Relaxed structures: amorphous Si0.7Er0.3O1.59N0.18 on GaN

The learned potential PET-MAD made the insulator by melting and quenching. DFT then relaxed each cell, the stacks only partly.

A periodic stack with two interfaces, and hydrogen caps where the channel is cut (Er13Ga120H18N129O75Si30), relaxed in r2SCAN:
385
Lattice="9.5674 5.5237 0 -9.5674 5.5237 0 0 0 47.0595" pbc="T T T"
Ga -1.569 2.754 0.03
Ga -6.385 5.537 0.01
Ga 4.679 8.266 0.022
Ga 1.544 8.252 0.07
Ga 3.196 5.529 0.161
Ga -0.018 5.542 0.346
N -3.235 7.294 0.471
N 0.057 1.834 0.62
N -3.211 1.881 0.631
N 3.211 1.877 0.638
N -1.625 4.608 0.614
N 4.829 4.631 0.634
N -1.6 10.114 0.586
N -4.839 4.57 0.688
N 1.577 4.603 0.677
N 3.123 7.337 0.749
N -0.086 7.388 0.676
N 1.61 10.092 0.65
Ga -3.201 7.352 2.497
Ga -1.595 10.123 2.55
Ga 0.018 1.837 2.571
Ga 3.199 1.849 2.569
Ga -7.964 4.605 2.591
Ga -4.793 4.602 2.594
Ga -1.625 4.596 2.608
Ga 1.604 4.588 2.642
Ga 4.804 4.599 2.586
Ga -0.016 7.393 2.631
Ga 3.186 7.369 2.646
Ga 6.369 7.366 2.579
N 0 0 3.237
N -4.784 2.762 3.237
N -1.595 2.762 3.237
N 1.595 2.762 3.237
N 4.784 2.762 3.237
N -6.378 5.524 3.237
N -3.189 5.524 3.237
N 0 5.524 3.237
N 3.189 5.524 3.237
N 6.378 5.524 3.237
N -1.595 8.286 3.237
N 1.595 8.286 3.237
Ga 0 0 5.194
Ga -4.784 2.762 5.194
Ga -1.595 2.762 5.194
Ga 1.595 2.762 5.194
Ga 4.784 2.762 5.194
Ga -6.378 5.524 5.194
Ga -3.189 5.524 5.194
Ga 0 5.524 5.194
Ga 3.189 5.524 5.194
Ga 6.378 5.524 5.194
Ga -1.595 8.286 5.194
Ga 1.595 8.286 5.194
N -3.189 1.841 5.834
N 0 1.841 5.834
N 3.189 1.841 5.834
N -7.973 4.603 5.834
N -4.784 4.603 5.834
N -1.595 4.603 5.834
N 1.595 4.603 5.834
N 4.784 4.603 5.834
N 7.973 4.603 5.834
N -3.189 7.365 5.834
N 0 7.365 5.834
N 3.189 7.365 5.834
Ga -3.189 1.841 7.792
Ga 0 1.841 7.792
Ga 3.189 1.841 7.792
Ga -7.973 4.603 7.792
Ga -4.784 4.603 7.792
Ga -1.595 4.603 7.792
Ga 1.595 4.603 7.792
Ga 4.784 4.603 7.792
Ga 7.973 4.603 7.792
Ga -3.189 7.365 7.792
Ga 0 7.365 7.792
Ga 3.189 7.365 7.792
N 0 0 8.432
N -4.784 2.762 8.432
N -1.595 2.762 8.432
N 1.595 2.762 8.432
N 4.784 2.762 8.432
N -6.378 5.524 8.432
N -3.189 5.524 8.432
N 0 5.524 8.432
N 3.189 5.524 8.432
N 6.378 5.524 8.432
N -1.595 8.286 8.432
N 1.595 8.286 8.432
Ga 0 0 10.389
Ga -4.784 2.762 10.389
Ga -1.595 2.762 10.389
Ga 1.595 2.762 10.389
Ga 4.784 2.762 10.389
Ga -6.378 5.524 10.389
Ga -3.189 5.524 10.389
Ga 0 5.524 10.389
Ga 3.189 5.524 10.389
Ga 6.378 5.524 10.389
Ga -1.595 8.286 10.389
Ga 1.595 8.286 10.389
N -3.189 1.841 11.029
N 0 1.841 11.029
N 3.189 1.841 11.029
N -7.973 4.603 11.029
N -4.784 4.603 11.029
N -1.595 4.603 11.029
N 1.595 4.603 11.029
N 4.784 4.603 11.029
N 7.973 4.603 11.029
N -3.189 7.365 11.029
N 0 7.365 11.029
N 3.189 7.365 11.029
H -3.189 1.841 12.049
H 0 1.841 12.049
H 3.189 1.841 12.049
H -7.973 4.603 12.049
H -1.595 4.603 12.049
H 4.784 4.603 12.049
H -3.189 7.365 12.049
H 0 7.365 12.049
H 3.189 7.365 12.049
H -3.189 1.841 16.009
H 0 1.841 16.009
H 3.189 1.841 16.009
H -7.973 4.603 16.009
H -1.595 4.603 16.009
H 4.784 4.603 16.009
H -3.189 7.365 16.009
H 0 7.365 16.009
H 3.189 7.365 16.009
N -3.189 1.841 17.029
N 0 1.841 17.029
N 3.189 1.841 17.029
N -7.973 4.603 17.029
N -4.784 4.603 17.029
N -1.595 4.603 17.029
N 1.595 4.603 17.029
N 4.784 4.603 17.029
N 7.973 4.603 17.029
N -3.189 7.365 17.029
N 0 7.365 17.029
N 3.189 7.365 17.029
Ga 0 0 17.669
Ga -4.784 2.762 17.669
Ga -1.595 2.762 17.669
Ga 1.595 2.762 17.669
Ga 4.784 2.762 17.669
Ga -6.378 5.524 17.669
Ga -3.189 5.524 17.669
Ga 0 5.524 17.669
Ga 3.189 5.524 17.669
Ga 6.378 5.524 17.669
Ga -1.595 8.286 17.669
Ga 1.595 8.286 17.669
N 0 0 19.626
N -4.784 2.762 19.626
N -1.595 2.762 19.626
N 1.595 2.762 19.626
N 4.784 2.762 19.626
N -6.378 5.524 19.626
N -3.189 5.524 19.626
N 0 5.524 19.626
N 3.189 5.524 19.626
N 6.378 5.524 19.626
N -1.595 8.286 19.626
N 1.595 8.286 19.626
Ga -3.189 1.841 20.266
Ga 0 1.841 20.266
Ga 3.189 1.841 20.266
Ga -7.973 4.603 20.266
Ga -4.784 4.603 20.266
Ga -1.595 4.603 20.266
Ga 1.595 4.603 20.266
Ga 4.784 4.603 20.266
Ga 7.973 4.603 20.266
Ga -3.189 7.365 20.266
Ga 0 7.365 20.266
Ga 3.189 7.365 20.266
N -3.189 1.841 22.223
N 0 1.841 22.223
N 3.189 1.841 22.223
N -7.973 4.603 22.223
N -4.784 4.603 22.223
N -1.595 4.603 22.223
N 1.595 4.603 22.223
N 4.784 4.603 22.223
N 7.973 4.603 22.223
N -3.189 7.365 22.223
N 0 7.365 22.223
N 3.189 7.365 22.223
Ga 0 0 22.863
Ga -4.784 2.762 22.863
Ga -1.595 2.762 22.863
Ga 1.595 2.762 22.863
Ga 4.784 2.762 22.863
Ga -6.378 5.524 22.863
Ga -3.189 5.524 22.863
Ga 0 5.524 22.863
Ga 3.189 5.524 22.863
Ga 6.378 5.524 22.863
Ga -1.595 8.286 22.863
Ga 1.595 8.286 22.863
N 0 0 24.82
N -4.784 2.762 24.82
N -1.595 2.762 24.82
N 1.595 2.762 24.82
N 4.784 2.762 24.82
N -6.378 5.524 24.82
N -3.189 5.524 24.82
N 0 5.524 24.82
N 3.189 5.524 24.82
N 6.378 5.524 24.82
N -1.595 8.286 24.82
N 1.595 8.286 24.82
Ga -1.577 4.601 25.446
Ga 1.604 4.611 25.447
Ga 3.187 7.346 25.389
Ga -3.191 7.376 25.449
Ga -0.002 1.847 25.486
Ga 3.196 1.844 25.459
Ga -7.975 4.608 25.481
Ga -4.797 4.603 25.456
Ga 4.795 4.604 25.477
Ga 7.962 4.62 25.504
Ga 0.013 7.371 25.507
Ga 6.368 7.351 25.519
N 3.202 7.269 27.269
N -0.01 1.882 27.447
N 3.211 1.855 27.375
N -7.964 4.604 27.434
N -4.78 4.611 27.443
N -1.549 4.633 27.404
N 1.622 4.633 27.361
N 4.833 4.574 27.4
N -3.164 7.352 27.414
N 7.948 4.643 27.463
N 0.067 7.406 27.537
N 6.326 7.354 27.52
Ga -3.163 5.507 27.838
Ga 1.638 2.799 27.969
Ga 3.24 5.474 28.029
Ga 1.777 8.302 28
Ga 4.674 8.275 28.018
Ga 0.002 0.023 28.099
Ga -1.625 2.782 28.113
Ga 4.772 2.756 28.07
Ga 0.063 5.526 28.088
Ga -6.385 5.566 28.148
Ga -1.58 8.319 28.061
Ga 6.334 5.497 28.239
O 3.375 8.479 29.44
O 1.86 3.093 29.775
O -2.057 3.237 29.801
O 3.472 5.422 29.832
O -0.11 0.168 29.898
O 0.293 5.358 29.899
O -6.574 5.81 29.877
O -4.604 8.342 29.875
O -1.893 8.448 29.869
O 6.125 5.414 30.153
Si 1.076 4.203 30.699
Si -3.279 7.982 30.682
O -3.199 6.343 30.84
Si 4.643 5.598 30.934
Si 3.827 8.542 31.02
Er 1.602 1.134 31.072
O -4.575 4.123 31.107
O 0.06 3.095 31.385
Si -1.579 3.218 31.35
O 4.51 7.143 31.447
Er -1.269 10.225 31.407
O -2.029 1.737 31.922
Si -3.578 5.09 31.892
O 2.577 8.942 31.904
O 1.886 4.829 31.953
O -0.012 8.375 32.073
N -2.848 8.566 32.206
N -2.045 4.544 32.262
N 4.5 4.616 32.432
O -8.839 5.21 32.516
O 2.581 2.369 32.595
Er -1.356 6.835 32.722
Si 1.226 9.184 32.774
Si 2.943 3.943 32.858
O -4.295 5.74 33.215
Si 5.952 4.11 33.271
O 7.075 5.359 33.375
Si -2.085 1.47 33.548
O -0.653 1.829 34.108
O -3.285 2.294 34.237
O 1.515 8.728 34.266
O 2.559 4.013 34.431
Er 1.38 1.964 34.628
Si -4.903 5.651 34.732
O -1.742 7.31 34.66
O 5.789 3.517 34.786
O -6.467 5.967 34.84
O -4.866 4.091 35.329
Si -3.538 3.116 35.629
Si -2.965 7.801 35.574
O -4.053 6.603 35.711
O -8.774 5.806 35.752
Er 2.206 9.665 35.95
O -2.319 3.988 36.164
Er 2.818 4.351 36.519
O 7.705 5.968 36.583
O 5.528 7.475 36.668
O -0.173 9.417 36.824
Si 9.246 5.542 36.857
N 0.977 3.183 37.071
O 2.385 6.244 37.074
O -2.437 8.155 37.079
O 4.122 3.22 37.641
Si 6.549 6.604 37.585
Er -0.923 4.539 37.656
Si -0.953 8.303 37.767
O 2.223 8.681 37.937
N -0.08 6.895 37.974
Si 1.618 7.128 38.157
N 0.314 0.607 38.337
O -2.232 2.201 38.48
Si 0.959 2.297 38.537
O 5.932 5.543 38.575
Si 3.868 2.784 39.144
O -2.343 5.379 39.218
O -1.156 9.312 39.151
O 2.414 2.062 39.302
O -5.03 4.772 39.263
O -4.351 7.363 39.521
Si -0.056 10.552 39.631
N -0.155 3.142 39.666
Si -3.879 5.779 39.66
O 2.176 6.886 39.692
Si -1.419 2.036 39.887
Er 3.051 8.95 39.977
O 4.018 4.037 40.198
Er 6.197 4.294 40.239
O 8.411 6.001 40.423
O 1.182 9.95 40.409
O -2.461 2.612 41.038
Er -1.336 4.851 41.212
O -3.553 5.698 41.294
O 4.433 7.514 41.254
Er 2.671 5.667 41.452
O 0.427 5.79 41.879
Si 5.895 7.291 41.888
O 6.186 5.67 41.984
O -3.14 8.368 42.097
Si -3.444 6.81 42.504
O 3.27 4.298 43.03
O -1.994 6.262 43.059
O -0.226 9.495 43.084
O -7.644 5.763 43.184
O -4.945 6.798 43.188
O 2.391 7.103 43.169
O -5.357 4.312 43.274
O -0.918 0.862 43.385
N -3.287 2.449 43.45
Er 0.012 7.328 43.449
Er 7.077 4.179 43.699
Si -9.17 5.367 43.698
Si -6.072 5.722 43.739
Si -2.035 1.642 44.331
Si -4.343 3.53 44.309
Si 3.327 3.998 44.562
Si 2.883 7.162 44.687
O 4.784 3.46 45.149
O -1.605 8.254 45.065
O 6.82 5.876 45.162
O -1.286 2.645 45.312
O 2.111 3.19 45.259
O -3.477 4.521 45.27
O -9.137 5.278 45.297
O 3.183 5.593 45.304
O -6.105 5.864 45.326
N 4.164 8.107 45.269
O 1.426 7.56 45.39
Ga 4.772 2.793 46.924
Ga -3.298 5.385 46.904
Ga -1.643 8.271 46.883
Ga 1.639 2.768 46.979
Ga 6.414 5.588 47.016
Ga 0.031 11.024 47.036

A periodic stack with two interfaces, and hydrogen caps where the channel is cut (Er13Ga120H18N129O75Si30), relaxed in r2SCAN:
385
Lattice="9.5674 5.5237 0 -9.5674 5.5237 0 0 0 47.5675" pbc="T T T"
Ga 1.575 2.807 0.002
Ga -6.394 5.568 0.003
Ga 1.587 8.304 -0.002
Ga -1.604 8.3 0.099
Ga -1.603 2.799 0.255
N -3.233 1.866 0.491
N -0.013 1.865 0.643
N 3.163 1.888 0.63
N -7.972 4.637 0.634
N -1.65 4.643 0.643
N 7.994 4.636 0.641
N 4.77 4.65 0.613
N 3.22 7.394 0.562
N 1.561 4.617 0.706
N -4.799 4.656 0.659
N -3.217 7.387 0.669
N -0.014 7.375 0.655
Ga 3.197 7.367 2.538
Ga 0.014 1.835 2.611
Ga 3.189 1.848 2.583
Ga -7.971 4.607 2.575
Ga -4.786 4.609 2.583
Ga -1.601 4.628 2.612
Ga 1.593 4.606 2.606
Ga 4.776 4.61 2.564
Ga 7.98 4.611 2.585
Ga -3.198 7.365 2.601
Ga 0.002 7.365 2.594
Ga 6.35 7.36 2.564
N 0 0 3.237
N -4.784 2.762 3.237
N -1.595 2.762 3.237
N 1.595 2.762 3.237
N 4.784 2.762 3.237
N -6.378 5.524 3.237
N -3.189 5.524 3.237
N 0 5.524 3.237
N 3.189 5.524 3.237
N 6.378 5.524 3.237
N -1.595 8.286 3.237
N 1.595 8.286 3.237
Ga 0 0 5.194
Ga -4.784 2.762 5.194
Ga -1.595 2.762 5.194
Ga 1.595 2.762 5.194
Ga 4.784 2.762 5.194
Ga -6.378 5.524 5.194
Ga -3.189 5.524 5.194
Ga 0 5.524 5.194
Ga 3.189 5.524 5.194
Ga 6.378 5.524 5.194
Ga -1.595 8.286 5.194
Ga 1.595 8.286 5.194
N -3.189 1.841 5.835
N 0 1.841 5.835
N 3.189 1.841 5.835
N -7.973 4.603 5.835
N -4.784 4.603 5.835
N -1.595 4.603 5.835
N 1.595 4.603 5.835
N 4.784 4.603 5.835
N 7.973 4.603 5.835
N -3.189 7.365 5.835
N 0 7.365 5.835
N 3.189 7.365 5.835
Ga -3.189 1.841 7.792
Ga 0 1.841 7.792
Ga 3.189 1.841 7.792
Ga -7.973 4.603 7.792
Ga -4.784 4.603 7.792
Ga -1.595 4.603 7.792
Ga 1.595 4.603 7.792
Ga 4.784 4.603 7.792
Ga 7.973 4.603 7.792
Ga -3.189 7.365 7.792
Ga 0 7.365 7.792
Ga 3.189 7.365 7.792
N 0 0 8.432
N -4.784 2.762 8.432
N -1.595 2.762 8.432
N 1.595 2.762 8.432
N 4.784 2.762 8.432
N -6.378 5.524 8.432
N -3.189 5.524 8.432
N 0 5.524 8.432
N 3.189 5.524 8.432
N 6.378 5.524 8.432
N -1.595 8.286 8.432
N 1.595 8.286 8.432
Ga 0 0 10.389
Ga -4.784 2.762 10.389
Ga -1.595 2.762 10.389
Ga 1.595 2.762 10.389
Ga 4.784 2.762 10.389
Ga -6.378 5.524 10.389
Ga -3.189 5.524 10.389
Ga 0 5.524 10.389
Ga 3.189 5.524 10.389
Ga 6.378 5.524 10.389
Ga -1.595 8.286 10.389
Ga 1.595 8.286 10.389
N -3.189 1.841 11.029
N 0 1.841 11.029
N 3.189 1.841 11.029
N -7.973 4.603 11.029
N -4.784 4.603 11.029
N -1.595 4.603 11.029
N 1.595 4.603 11.029
N 4.784 4.603 11.029
N 7.973 4.603 11.029
N -3.189 7.365 11.029
N 0 7.365 11.029
N 3.189 7.365 11.029
H -3.189 1.841 12.049
H 0 1.841 12.049
H 3.189 1.841 12.049
H -7.973 4.603 12.049
H -1.595 4.603 12.049
H 4.784 4.603 12.049
H -3.189 7.365 12.049
H 0 7.365 12.049
H 3.189 7.365 12.049
H -3.189 1.841 16.009
H 0 1.841 16.009
H 3.189 1.841 16.009
H -7.973 4.603 16.009
H -1.595 4.603 16.009
H 4.784 4.603 16.009
H -3.189 7.365 16.009
H 0 7.365 16.009
H 3.189 7.365 16.009
N -3.189 1.841 17.029
N 0 1.841 17.029
N 3.189 1.841 17.029
N -7.973 4.603 17.029
N -4.784 4.603 17.029
N -1.595 4.603 17.029
N 1.595 4.603 17.029
N 4.784 4.603 17.029
N 7.973 4.603 17.029
N -3.189 7.365 17.029
N 0 7.365 17.029
N 3.189 7.365 17.029
Ga 0 0 17.669
Ga -4.784 2.762 17.669
Ga -1.595 2.762 17.669
Ga 1.595 2.762 17.669
Ga 4.784 2.762 17.669
Ga -6.378 5.524 17.669
Ga -3.189 5.524 17.669
Ga 0 5.524 17.669
Ga 3.189 5.524 17.669
Ga 6.378 5.524 17.669
Ga -1.595 8.286 17.669
Ga 1.595 8.286 17.669
N 0 0 19.626
N -4.784 2.762 19.626
N -1.595 2.762 19.626
N 1.595 2.762 19.626
N 4.784 2.762 19.626
N -6.378 5.524 19.626
N -3.189 5.524 19.626
N 0 5.524 19.626
N 3.189 5.524 19.626
N 6.378 5.524 19.626
N -1.595 8.286 19.626
N 1.595 8.286 19.626
Ga -3.189 1.841 20.266
Ga 0 1.841 20.266
Ga 3.189 1.841 20.266
Ga -7.973 4.603 20.266
Ga -4.784 4.603 20.266
Ga -1.595 4.603 20.266
Ga 1.595 4.603 20.266
Ga 4.784 4.603 20.266
Ga 7.973 4.603 20.266
Ga -3.189 7.365 20.266
Ga 0 7.365 20.266
Ga 3.189 7.365 20.266
N -3.189 1.841 22.223
N 0 1.841 22.223
N 3.189 1.841 22.223
N -7.973 4.603 22.223
N -4.784 4.603 22.223
N -1.595 4.603 22.223
N 1.595 4.603 22.223
N 4.784 4.603 22.223
N 7.973 4.603 22.223
N -3.189 7.365 22.223
N 0 7.365 22.223
N 3.189 7.365 22.223
Ga 0 0 22.863
Ga -4.784 2.762 22.863
Ga -1.595 2.762 22.863
Ga 1.595 2.762 22.863
Ga 4.784 2.762 22.863
Ga -6.378 5.524 22.863
Ga -3.189 5.524 22.863
Ga 0 5.524 22.863
Ga 3.189 5.524 22.863
Ga 6.378 5.524 22.863
Ga -1.595 8.286 22.863
Ga 1.595 8.286 22.863
N 0 0 24.82
N -4.784 2.762 24.82
N -1.595 2.762 24.82
N 1.595 2.762 24.82
N 4.784 2.762 24.82
N -6.378 5.524 24.82
N -3.189 5.524 24.82
N 0 5.524 24.82
N 3.189 5.524 24.82
N 6.378 5.524 24.82
N -1.595 8.286 24.82
N 1.595 8.286 24.82
Ga -3.192 1.87 25.448
Ga -1.584 4.609 25.447
Ga 4.768 4.584 25.443
Ga -1.573 10.118 25.414
Ga 0.009 1.837 25.479
Ga 3.185 1.84 25.465
Ga -4.792 4.583 25.483
Ga 1.574 4.589 25.505
Ga -3.196 7.362 25.473
Ga 0.017 7.363 25.527
Ga 3.204 7.37 25.491
Ga 1.595 10.123 25.49
N -3.164 1.842 27.42
N 0.018 1.802 27.43
N -4.803 4.507 27.422
N -1.565 4.602 27.353
N 4.796 4.554 27.448
N -6.378 7.349 27.378
N -3.208 7.337 27.431
N 3.252 7.325 27.426
N -1.576 10.102 27.357
N 1.582 10.11 27.443
N 1.552 4.553 27.478
N 0.042 7.378 27.55
Ga 6.4 5.511 27.717
Ga -1.553 2.766 28.004
Ga -3.215 5.463 27.971
Ga 3.166 5.496 28.016
Ga 1.609 2.692 28.14
Ga -6.363 5.481 28.051
Ga -4.812 8.215 28.104
Ga -1.629 8.262 28.064
Ga -0.001 11.025 28.073
Ga -0.023 5.513 28.17
Ga 1.711 8.292 28.165
Ga 4.798 8.245 28.271
O -3.085 5.16 29.732
O -1.284 3.036 29.821
O 3.06 5.276 29.79
O -6.177 5.689 29.818
O 2.553 8.517 29.789
O -1.996 8.733 29.811
O 9.201 5.452 29.918
O 1.732 2.208 29.953
O 4.46 2.594 29.967
O -0.435 5.495 30.021
O 5.422 7.901 29.984
Si -1.764 4.533 30.368
Si -6.369 7.115 30.525
Si -0.935 9.616 30.733
O 0.377 8.717 31.019
Si 3.26 5.67 31.301
Si 1.986 8.528 31.333
Er -0.167 1.698 31.494
O 4.914 5.922 31.522
Si 5.715 7.393 31.471
Er 5.677 3.709 31.571
O 2.18 6.823 31.734
O 7.633 4.634 31.842
O -1.91 4.542 31.957
O -2.343 1.871 32.053
O -6.365 7.042 32.105
O 3.24 4.306 32.216
O 0.687 3.544 32.327
Er -0.152 5.759 32.463
N 2.59 9.404 32.611
O -4.556 2.658 32.727
O -0.991 7.594 32.956
O 0.474 0.397 33.201
Si 2.017 3.761 33.242
O -3.495 8.395 33.348
Si 3.734 8.8 33.647
Er -2.676 3.405 33.852
O 1.678 5.265 33.909
Si -2.004 8.341 33.921
Er -6.771 6.177 34.079
O 2.266 2.699 34.349
O -1.214 5.088 34.301
Si 9.248 5.471 34.545
O 3.108 7.467 34.584
O -1.394 9.732 34.604
N -4.995 4.26 34.762
O -1.165 1.298 34.908
Si 1.983 6.366 35.078
O -2.113 7.408 35.327
O 0.471 6.847 35.395
Si -1.016 6.142 35.543
O -3.253 2.342 35.72
O -8.754 5.117 35.691
O -5.542 6.973 35.85
O 5.24 3.911 36.048
Si -1.946 1.591 36.354
O 2.655 5.752 36.407
Er -3.893 5.711 36.49
Er 4.274 8.229 36.582
Si 4.401 2.765 36.781
N -1.639 5.419 36.882
O 2.453 9.07 36.992
Er -2.384 9.209 36.977
O -1.03 2.693 37.083
O 7.35 5.791 37.168
Si 1.047 9.821 37.196
O 3.081 3.376 37.539
Si -0.914 4.171 37.746
Si 2.262 4.744 37.673
N -0.22 8.797 37.675
O 0.693 4.453 37.82
O -4.14 4.065 37.893
N -3.971 7.598 37.869
O -8.36 5.477 38.335
O 2.719 5.655 38.933
O -1.715 4.086 39.156
Si -0.322 8.269 39.277
Si -3.341 4.23 39.357
Si -3.473 7.287 39.473
O -1.941 7.982 39.577
O 0.483 6.895 39.75
Si -8.583 5.384 39.949
N -3.742 5.709 40.065
O -3.802 2.898 40.2
Si 1.819 6.1 40.224
O 0.191 9.485 40.281
O 0.002 1.091 40.438
O -4.353 8.114 40.636
O -7.195 5.5 40.745
O 1.574 4.708 41.075
O 2.752 7.112 41.084
N 7.006 5.988 41.395
Si -3.264 2.056 41.483
Er -5.451 6.283 41.5
Si -1.034 1.252 41.666
Er 5.706 4.287 41.833
O -1.8 2.721 41.936
Si 2.404 4.108 42.387
N 3.803 5.087 42.534
Si 3.577 6.78 42.459
O 5.017 7.55 42.487
O 2.72 2.488 42.556
O -0.225 0.848 43.04
O -4.96 5.438 43.486
O 1.323 4.44 43.59
O 2.682 7.437 43.642
O -2.867 9.025 43.622
O -0.02 7.927 43.736
O 1.499 9.95 43.77
Er -0.735 10.115 44.117
Er 1.742 1.073 44.215
Si 1.519 8.376 44.2
Er -1.361 6.45 44.512
Si -4.825 5.029 45.033
Si 1.405 4.529 45.196
Si -3.249 9.083 45.199
O -4.816 3.495 45.622
O -3.356 5.658 45.639
O 0.134 0.227 45.695
O 1.487 2.906 45.701
O 4.975 2.905 45.736
O 6.62 5.085 45.692
N -0.052 5.283 45.7
O -6.158 5.783 45.735
O 2.75 5.237 45.769
O -1.882 8.234 45.787
O 1.468 8.315 45.8
Ga -4.834 2.89 47.373
Ga 0.017 0.024 47.487
Ga -0.007 5.534 47.544
Ga 3.136 5.529 47.515
Ga 6.388 5.505 47.502
Ga -3.237 5.574 47.538
Ga 4.752 2.794 47.561
